Relaxed structures from a DFT study of Mg on Ga's site at the Ga core of the 30° Shockley partial in GaAs (F-43m)

They can include metastable forms and reference structures, such as a clean host or a free molecule. Learned potentials proposed many of the starting structures, and made any amorphous part.

The host after the guest has left (288 As and 288 Ga atoms), relaxed in r2SCAN:
576
Lattice="21.4436 -19.6645 0.9696 20.3312 19.6645 -0.8532 0 0 16.0337" pbc="T T T"
As 12.495 9.411 -0.356
Ga 28.724 10.22 -0.289
As 17.197 6.134 -0.181
Ga 26.458 6.938 -0.196
As 19.49 9.396 -0.164
As 26.426 9.389 -0.207
Ga 14.829 10.224 -0.236
Ga 21.806 10.208 -0.157
As 14.853 12.686 -0.215
Ga 24.116 13.478 -0.152
As 21.911 2.851 -0.063
Ga 17.263 3.683 -0.113
Ga 24.215 3.668 -0.084
As 24.152 6.121 -0.146
Ga 19.517 6.943 -0.147
As 21.806 12.662 -0.126
Ga 17.187 13.491 -0.138
As 17.253 15.944 -0.059
As 24.139 15.932 -0.081
Ga 19.582 16.78 -0.029
As 12.972 -0.456 0.144
Ga 15.217 0.415 0.057
Ga 22.028 0.399 0.053
Ga 12.989 -2.917 0.288
Ga 26.843 -2.868 0.253
As 29.291 -6.938 0.408
As 31.635 -3.583 0.408
Ga 10.73 -6.306 0.468
Ga 31.619 -6.063 0.502
As 10.759 -3.897 0.475
As 8.393 -7.01 0.593
Ga 6.102 -2.9 0.716
Ga 33.994 -2.79 0.844
As 6.144 -0.425 0.854
Ga 3.907 0.444 0.957
As 41.224 -0.421 1.085
Ga 38.933 0.413 1.133
As 34.185 -0.348 1.239
As 4.223 2.886 1.198
Ga 6.583 3.689 1.265
As 6.638 6.146 1.369
Ga 34.487 3.725 1.487
As 34.524 6.175 1.527
Ga 8.982 6.932 1.559
Ga 11.329 10.259 1.621
As 11.428 2.811 1.684
As 32.178 3 1.657
As 13.69 6.133 1.724
Ga 29.896 7.015 1.689
As 29.887 9.45 1.702
As 9.585 -0.621 1.762
Ga 13.744 3.677 1.8
As 27.617 6.135 1.801
Ga 16.018 6.949 1.806
As 16.001 9.405 1.781
As 22.962 9.389 1.844
Ga 18.327 10.215 1.837
Ga 25.271 10.202 1.807
As 25.263 12.654 1.834
As 18.434 2.858 1.917
As 25.379 2.857 1.927
Ga 20.747 3.671 1.93
Ga 27.68 3.676 1.858
As 20.68 6.124 1.866
Ga 22.993 6.936 1.858
As 18.342 12.67 1.868
Ga 20.661 13.488 1.888
As 30.036 -0.405 1.978
As 20.713 15.944 1.967
Ga 23.029 16.776 1.952
As 16.281 -0.414 2.118
As 23.196 -0.423 2.072
Ga 11.767 0.398 2.076
Ga 18.58 0.41 2.077
Ga 25.485 0.404 2.051
As 18.726 -16.789 2.192
Ga 21.038 -15.958 2.165
As 21.104 -13.503 2.245
As 21.037 -3.688 2.197
Ga 16.41 -2.867 2.22
Ga 23.348 -2.874 2.203
Ga 16.492 -12.675 2.304
Ga 23.424 -12.685 2.258
As 16.499 -10.223 2.332
As 23.447 -10.229 2.289
Ga 18.807 -9.408 2.289
Ga 25.772 -9.415 2.335
As 18.786 -6.955 2.275
As 25.764 -6.959 2.311
Ga 21.096 -6.141 2.261
As 14.118 -3.703 2.308
As 28.048 -3.68 2.295
Ga 30.368 -2.815 2.335
Ga 32.182 0.652 2.345
Ga 14.156 -6.156 2.352
Ga 28.09 -6.136 2.384
Ga 9.557 -3.01 2.406
As 30.45 -10.257 2.487
Ga 11.875 -9.437 2.467
As 11.862 -6.995 2.495
As 32.794 -6.93 2.539
Ga 7.235 -6.202 2.612
Ga 35.136 -6.14 2.75
As 7.252 -3.756 2.666
Ga 7.496 0.416 2.743
As 35.191 -3.682 2.823
Ga 37.552 -2.888 2.924
As 2.842 -0.424 2.966
Ga 0.56 0.422 3.018
As 37.818 -0.438 3.132
Ga 35.533 0.352 3.206
As 7.798 2.829 3.258
As 35.621 2.847 3.446
Ga 10.171 3.589 3.61
As 10.165 6.074 3.596
Ga 33.38 6.986 3.55
Ga 31.09 3.845 3.683
As 31.051 6.261 3.682
Ga 12.493 6.933 3.702
As 12.495 9.407 3.651
Ga 28.732 10.233 3.724
As 14.927 2.856 3.849
As 17.189 6.128 3.828
Ga 26.462 6.948 3.808
As 19.49 9.396 3.844
As 26.431 9.4 3.802
Ga 14.829 10.22 3.774
As 14.851 12.681 3.795
As 21.918 2.854 3.946
As 28.845 2.864 3.854
Ga 17.253 3.674 3.899
Ga 24.221 3.673 3.922
As 24.157 6.126 3.864
Ga 19.512 6.941 3.862
Ga 21.807 10.212 3.851
As 21.817 12.668 3.881
Ga 17.184 13.487 3.876
Ga 24.131 13.489 3.855
As 24.183 15.948 3.926
Ga 28.926 0.386 4.009
As 17.242 15.942 3.959
Ga 19.57 16.775 3.985
As 19.763 -0.417 4.078
As 26.636 -0.42 4.079
Ga 15.057 0.412 4.09
Ga 22.056 0.404 4.067
As 22.187 -16.781 4.161
Ga 17.577 -15.964 4.216
Ga 24.515 -15.951 4.178
As 17.577 -3.69 4.221
As 24.529 -3.691 4.229
Ga 19.878 -2.869 4.193
As 12.733 -0.434 4.199
As 17.64 -13.505 4.29
As 24.585 -13.496 4.266
Ga 19.949 -12.683 4.258
Ga 26.916 -12.683 4.332
As 19.965 -10.226 4.29
Ga 15.349 -9.413 4.348
Ga 22.281 -9.41 4.29
As 15.327 -6.964 4.34
As 22.265 -6.956 4.274
Ga 17.63 -6.142 4.281
Ga 24.585 -6.145 4.3
Ga 12.941 -2.883 4.3
Ga 26.846 -2.865 4.263
As 13.05 -10.242 4.434
As 26.951 -10.222 4.353
As 29.299 -6.932 4.413
As 31.66 -3.579 4.409
Ga 29.285 -9.405 4.463
Ga 10.671 -6.139 4.487
Ga 31.63 -6.064 4.505
As 10.638 -3.66 4.499
As 8.382 -6.986 4.606
Ga 6.171 -2.901 4.719
Ga 34.046 -2.843 4.837
As 6.42 -0.437 4.814
Ga 32.259 0.655 4.847
Ga 4.094 0.418 4.932
As 41.182 -0.426 5.115
As 34.392 -0.426 5.237
Ga 38.904 0.417 5.174
As 4.25 2.875 5.197
Ga 6.598 3.679 5.258
As 6.647 6.141 5.365
Ga 34.52 3.755 5.465
As 34.539 6.195 5.535
As 32.236 2.98 5.638
Ga 8.987 6.932 5.56
Ga 11.329 10.256 5.628
As 11.386 2.787 5.715
As 13.677 6.116 5.737
Ga 29.902 7.007 5.708
As 29.889 9.444 5.715
Ga 13.724 3.653 5.818
Ga 27.677 3.683 5.838
As 27.618 6.139 5.808
Ga 16.009 6.939 5.816
As 15.998 9.397 5.79
Ga 18.325 10.209 5.845
Ga 25.268 10.199 5.816
As 25.257 12.649 5.849
As 18.436 2.859 5.921
As 25.381 2.857 5.935
Ga 20.747 3.673 5.935
As 20.68 6.125 5.873
Ga 22.991 6.937 5.864
As 22.959 9.389 5.852
As 18.344 12.666 5.876
Ga 20.664 13.487 5.894
Ga 23.036 16.782 5.948
As 30.258 -0.344 5.988
Ga 18.588 0.41 6.05
As 20.72 15.944 5.969
As 16.299 -0.42 6.065
As 23.209 -0.419 6.094
Ga 25.505 0.405 6.073
As 18.727 -16.784 6.203
Ga 21.04 -15.952 6.177
As 21.043 -3.684 6.212
Ga 16.41 -2.872 6.213
Ga 23.356 -2.87 6.215
As 21.104 -13.497 6.255
Ga 16.508 -12.664 6.31
Ga 23.423 -12.674 6.268
As 16.505 -10.215 6.344
As 23.451 -10.218 6.298
Ga 18.813 -9.402 6.3
Ga 25.778 -9.405 6.345
As 18.789 -6.95 6.289
As 25.776 -6.946 6.319
Ga 14.161 -6.161 6.345
Ga 21.101 -6.137 6.273
As 14.119 -3.709 6.285
As 28.077 -3.659 6.298
Ga 30.4 -2.782 6.327
Ga 11.627 0.386 6.273
Ga 11.877 -9.444 6.437
As 11.865 -7.003 6.435
Ga 28.106 -6.121 6.389
As 30.451 -10.257 6.493
As 32.793 -6.933 6.548
Ga 7.227 -6.21 6.635
Ga 9.524 -3.007 6.624
As 7.226 -3.77 6.714
Ga 35.138 -6.158 6.766
As 35.191 -3.701 6.85
Ga 37.543 -2.884 6.945
As 2.881 -0.416 6.91
Ga 7.354 0.437 6.944
Ga 0.593 0.423 6.985
As 37.763 -0.426 7.173
Ga 35.49 0.445 7.243
As 9.519 -0.614 7.255
As 7.76 2.856 7.286
As 35.623 2.899 7.452
Ga 10.149 3.607 7.632
As 10.155 6.085 7.608
Ga 33.379 7 7.558
Ga 31.085 3.754 7.659
As 31.072 6.198 7.683
Ga 12.489 6.937 7.711
As 12.494 9.41 7.661
Ga 28.724 10.222 7.733
As 17.195 6.135 7.837
Ga 26.455 6.94 7.817
As 26.425 9.39 7.81
Ga 14.83 10.218 7.784
As 14.855 12.678 7.81
As 14.948 2.854 7.856
As 28.824 2.89 7.862
Ga 17.26 3.685 7.904
Ga 24.214 3.672 7.928
As 24.15 6.124 7.87
Ga 19.515 6.943 7.87
As 19.489 9.396 7.854
Ga 21.805 10.209 7.861
As 21.806 12.663 7.893
Ga 17.188 13.489 7.882
Ga 24.115 13.478 7.866
As 24.14 15.933 7.938
Ga 29.026 0.446 7.963
As 21.911 2.852 7.952
As 17.253 15.945 7.967
Ga 19.585 16.779 7.992
As 19.724 -0.414 8.087
As 26.724 -0.408 8.073
Ga 15.214 0.416 8.074
Ga 22.026 0.4 8.072
As 22.196 -16.781 8.165
Ga 17.6 -15.954 8.232
Ga 24.524 -15.953 8.178
As 17.561 -3.684 8.231
As 24.55 -3.68 8.236
Ga 19.866 -2.865 8.2
As 12.97 -0.456 8.161
As 17.644 -13.497 8.302
As 24.588 -13.497 8.266
Ga 19.955 -12.678 8.27
Ga 26.922 -12.693 8.334
As 19.971 -10.222 8.299
Ga 22.287 -9.405 8.3
As 22.275 -6.95 8.282
Ga 17.619 -6.138 8.29
Ga 24.596 -6.135 8.308
Ga 12.988 -2.917 8.305
Ga 26.874 -2.859 8.269
As 13.03 -10.217 8.443
As 26.951 -10.229 8.36
Ga 15.34 -9.409 8.357
As 15.313 -6.958 8.351
As 29.294 -6.936 8.424
As 31.638 -3.597 8.419
Ga 29.284 -9.411 8.471
Ga 10.73 -6.306 8.485
Ga 31.625 -6.081 8.518
As 10.758 -3.897 8.492
As 8.392 -7.008 8.612
Ga 6.101 -2.898 8.735
Ga 34.003 -2.878 8.846
As 6.146 -0.424 8.874
Ga 3.91 0.445 8.979
As 41.234 -0.422 9.108
As 34.285 -0.427 9.206
Ga 38.946 0.416 9.173
As 4.223 2.888 9.216
Ga 6.583 3.689 9.282
As 6.637 6.146 9.386
Ga 34.548 3.759 9.5
As 34.532 6.198 9.544
Ga 8.982 6.932 9.576
Ga 11.327 10.256 9.64
Ga 32.226 0.657 9.69
As 11.428 2.811 9.701
As 32.228 3.035 9.695
As 13.689 6.133 9.742
Ga 29.91 6.993 9.703
As 29.892 9.433 9.714
As 9.586 -0.621 9.781
Ga 13.743 3.677 9.818
As 27.619 6.142 9.814
Ga 16.017 6.949 9.826
As 16 9.405 9.803
Ga 25.27 10.202 9.824
As 18.433 2.858 9.932
As 25.375 2.855 9.935
Ga 20.745 3.672 9.944
Ga 27.664 3.69 9.873
As 20.679 6.124 9.883
Ga 22.991 6.938 9.875
As 22.961 9.39 9.861
Ga 18.326 10.214 9.855
As 18.341 12.67 9.888
As 25.264 12.653 9.851
Ga 20.661 13.488 9.907
As 20.713 15.943 9.987
Ga 23.028 16.775 9.971
As 16.277 -0.415 10.134
As 23.218 -0.421 10.074
As 30.131 -0.408 10.064
Ga 11.768 0.398 10.094
Ga 18.575 0.409 10.091
Ga 25.517 0.403 10.052
As 18.734 -16.785 10.219
Ga 21.046 -15.955 10.187
As 21.044 -3.684 10.211
Ga 16.409 -2.867 10.236
Ga 23.356 -2.87 10.217
As 21.108 -13.499 10.265
Ga 16.506 -12.666 10.323
Ga 23.428 -12.681 10.277
As 16.503 -10.217 10.349
As 23.452 -10.223 10.307
Ga 18.812 -9.404 10.306
As 18.789 -6.952 10.291
As 25.774 -6.949 10.328
Ga 21.101 -6.137 10.276
As 14.117 -3.704 10.324
As 28.072 -3.665 10.317
Ga 25.777 -9.409 10.352
Ga 14.156 -6.159 10.368
Ga 28.102 -6.128 10.404
Ga 9.558 -3.01 10.424
Ga 30.418 -2.854 10.386
As 30.449 -10.257 10.505
Ga 11.876 -9.442 10.482
As 11.862 -6.999 10.511
As 32.79 -6.932 10.564
Ga 7.234 -6.2 10.63
As 7.252 -3.755 10.684
Ga 35.133 -6.147 10.773
Ga 7.498 0.416 10.762
As 35.18 -3.688 10.861
Ga 37.536 -2.88 10.942
As 2.842 -0.424 10.986
Ga 0.56 0.421 11.042
As 37.759 -0.422 11.139
Ga 35.471 0.42 11.275
As 7.798 2.83 11.275
As 35.611 2.891 11.489
Ga 10.171 3.589 11.627
As 10.164 6.074 11.614
Ga 33.375 6.978 11.579
As 31.057 6.216 11.694
Ga 12.493 6.934 11.72
As 12.494 9.409 11.671
Ga 28.736 10.227 11.735
Ga 31.069 3.78 11.757
As 17.19 6.128 11.846
Ga 26.462 6.947 11.827
As 26.432 9.399 11.817
Ga 14.826 10.226 11.794
As 14.845 12.689 11.821
As 14.928 2.856 11.866
As 28.81 2.881 11.875
Ga 17.254 3.673 11.916
Ga 24.218 3.673 11.936
As 24.157 6.126 11.877
Ga 19.512 6.94 11.879
As 19.49 9.395 11.862
Ga 21.808 10.211 11.869
As 21.817 12.668 11.899
Ga 17.178 13.492 11.891
Ga 24.131 13.488 11.872
As 24.183 15.947 11.943
As 21.916 2.853 11.957
As 17.232 15.947 11.975
Ga 19.561 16.776 12.001
As 19.764 -0.418 12.085
As 26.66 -0.415 12.08
Ga 15.058 0.412 12.107
Ga 22.057 0.402 12.067
Ga 28.952 0.433 12.061
As 22.188 -16.782 12.183
Ga 17.583 -15.958 12.244
Ga 24.515 -15.951 12.197
As 17.576 -3.691 12.236
As 24.534 -3.688 12.243
Ga 19.878 -2.87 12.206
As 12.734 -0.435 12.216
As 17.639 -13.5 12.313
As 24.584 -13.496 12.284
Ga 19.95 -12.681 12.278
Ga 26.916 -12.684 12.349
As 19.965 -10.224 12.308
Ga 22.281 -9.409 12.307
As 22.266 -6.954 12.289
Ga 17.629 -6.144 12.297
Ga 24.586 -6.142 12.316
Ga 12.941 -2.884 12.317
Ga 26.853 -2.862 12.283
As 26.949 -10.223 12.371
Ga 15.346 -9.417 12.366
As 15.326 -6.967 12.357
As 29.295 -6.935 12.436
As 13.047 -10.249 12.451
Ga 29.283 -9.407 12.482
Ga 10.672 -6.142 12.503
Ga 31.624 -6.066 12.534
As 10.638 -3.662 12.516
As 31.662 -3.587 12.462
As 8.384 -6.991 12.619
Ga 6.171 -2.901 12.736
As 6.421 -0.437 12.832
Ga 34.04 -2.779 12.863
Ga 4.095 0.418 12.95
As 41.156 -0.425 13.125
As 34.155 -0.343 13.164
Ga 38.868 0.411 13.191
As 4.251 2.875 13.215
Ga 6.598 3.679 13.276
As 6.647 6.14 13.383
Ga 34.453 3.746 13.526
As 34.523 6.188 13.564
Ga 8.987 6.933 13.577
Ga 11.329 10.26 13.648
As 11.387 2.788 13.732
As 32.194 2.903 13.688
Ga 29.905 6.999 13.719
As 29.89 9.437 13.724
Ga 13.725 3.653 13.835
As 13.678 6.116 13.755
As 27.616 6.139 13.825
Ga 16.01 6.939 13.833
As 15.997 9.398 13.807
Ga 25.269 10.197 13.832
As 18.439 2.857 13.938
As 25.369 2.854 13.948
Ga 27.662 3.684 13.89
As 20.682 6.123 13.89
Ga 22.994 6.935 13.882
As 22.96 9.387 13.869
Ga 18.325 10.211 13.861
As 25.258 12.647 13.865
As 18.342 12.668 13.89
Ga 20.662 13.488 13.91
As 30.138 -0.37 14.048
Ga 20.749 3.671 13.951
As 20.717 15.944 13.983
Ga 23.033 16.782 13.962
As 16.303 -0.421 14.081
As 23.193 -0.424 14.095
Ga 18.594 0.408 14.064
Ga 25.484 0.4 14.067
As 18.718 -16.791 14.228
Ga 21.031 -15.957 14.197
As 21.038 -3.688 14.226
Ga 16.411 -2.873 14.229
Ga 23.349 -2.874 14.227
As 21.099 -13.502 14.274
Ga 16.494 -12.672 14.335
Ga 23.418 -12.679 14.286
As 23.445 -10.225 14.315
Ga 18.808 -9.407 14.318
As 18.785 -6.954 14.305
As 25.764 -6.957 14.337
Ga 21.097 -6.141 14.288
As 14.119 -3.71 14.302
As 28.052 -3.678 14.321
Ga 11.629 0.386 14.29
As 16.5 -10.221 14.363
Ga 25.77 -9.413 14.363
Ga 14.161 -6.163 14.362
Ga 28.089 -6.133 14.411
Ga 30.364 -2.793 14.371
As 30.451 -10.256 14.511
Ga 11.876 -9.447 14.456
As 11.865 -7.005 14.451
As 32.79 -6.93 14.572
Ga 7.228 -6.213 14.649
Ga 9.525 -3.008 14.64
As 7.227 -3.773 14.73
Ga 32.335 0.602 14.723
Ga 35.127 -6.124 14.786
As 35.173 -3.663 14.876
As 2.872 -0.415 14.922
Ga 37.531 -2.873 14.961
Ga 0.58 0.421 14.994
Ga 7.355 0.437 14.961
As 37.713 -0.419 15.183
Ga 35.388 0.395 15.213
As 9.52 -0.614 15.27
As 7.761 2.856 15.303
As 35.588 2.865 15.479
Ga 10.15 3.607 15.649
As 10.156 6.086 15.624
Ga 33.365 6.999 15.586
Ga 31.082 3.785 15.671
As 31.052 6.222 15.713
Ga 12.489 6.938 15.728
As 14.95 2.854 15.872
As 28.82 2.87 15.881
Ga 28.899 0.402 15.978
As 19.726 -0.416 16.104
As 26.623 -0.423 16.094
As 22.193 -16.784 16.181
Ga 17.559 -15.972 16.248
Ga 24.521 -15.955 16.194
As 17.561 -3.685 16.247
Ga 19.865 -2.867 16.216
As 17.632 -13.511 16.321
As 24.587 -13.5 16.283
Ga 19.942 -12.688 16.287
As 19.963 -10.231 16.316
Ga 22.279 -9.414 16.317
As 22.264 -6.96 16.299
Ga 17.618 -6.138 16.308
Ga 24.583 -6.147 16.325
As 24.527 -3.694 16.253
Ga 26.921 -12.695 16.351
As 26.95 -10.231 16.376
Ga 15.336 -9.409 16.376
As 15.312 -6.958 16.369
As 13.028 -10.216 16.464
Ga 29.282 -9.41 16.489
